Relaxed structures from a DFT study of gaseous SiCl2(SMe); name: dichloro(methanethiolato)silicon

They can include metastable forms and fragments. An ion may have rearranged or come apart. Learned potentials proposed many of the starting structures.

The neutral form of SiCl2(SMe) (1 C, 2 Cl, 3 H, 1 S and 1 Si atoms, doublet), relaxed in ωB97X-D3(BJ):
8
pbc="F F F"
Si -0.573 0.56 1.421
Cl -1.494 -1.28 1.498
Cl -1.863 1.994 2.1
C 0.862 -0.38 -1.029
S -0.095 1.093 -0.56
H 1.172 -0.228 -2.062
H 0.244 -1.274 -0.964
H 1.748 -0.486 -0.404

The cation of SiCl2(SMe) (1 C, 2 Cl, 3 H, 1 S and 1 Si atoms, charge +1, singlet), relaxed in ωB97X-D3(BJ):
8
pbc="F F F"
Si -0.954 0.62 1.125
Cl -0.986 -1.219 1.804
Cl -1.979 1.981 2.085
C 0.841 -0.427 -1.032
S 0.084 1.158 -0.512
H 1.412 -0.166 -1.923
H 0.07 -1.149 -1.286
H 1.51 -0.799 -0.26

The anion of SiCl2(SMe) (1 C, 2 Cl, 3 H, 1 S and 1 Si atoms, charge -1, singlet), relaxed in ωB97X-D3(BJ):
8
pbc="F F F"
Si -1.163 -0.157 -1.726
Cl -2.243 -1.128 -0.069
Cl -1.353 1.895 -0.943
C 0.953 -0.082 0.686
S 0.9 -0.571 -1.056
H 1.958 -0.275 1.068
H 0.721 0.978 0.784
H 0.227 -0.66 1.258

The neutral form of SiCl(SMe) (1 C, 1 Cl, 3 H, 1 S and 1 Si atoms, singlet), relaxed in ωB97X-D3(BJ):
7
pbc="F F F"
Si -1.74 -0.02 -0.704
Cl -3.481 0.467 0.332
C 1.164 -0.123 0.003
S -0.378 0.3 0.866
H 1.83 0.738 0.023
H 0.967 -0.401 -1.034
H 1.637 -0.961 0.514

The cation of SiCl(SMe) (1 C, 1 Cl, 3 H, 1 S and 1 Si atoms, charge +1, doublet), relaxed in ωB97X-D3(BJ):
7
pbc="F F F"
Si -0.877 0.417 1.589
Cl -2.308 1.467 2.442
C 0.762 -0.482 -0.819
S -0.634 0.634 -0.422
H 1.66 -0.169 -0.292
H 0.901 -0.352 -1.892
H 0.496 -1.514 -0.605

The anion of SiCl(SMe) (1 C, 1 Cl, 3 H, 1 S and 1 Si atoms, charge -1, doublet), relaxed in ωB97X-D3(BJ):
7
pbc="F F F"
Si 0.568 -1.294 1.746
Cl 1.496 -2.249 -0.055
C -0.348 0.798 -0.429
S -1.147 -0.334 0.747
H -1.121 1.329 -0.993
H 0.277 0.229 -1.118
H 0.274 1.522 0.101
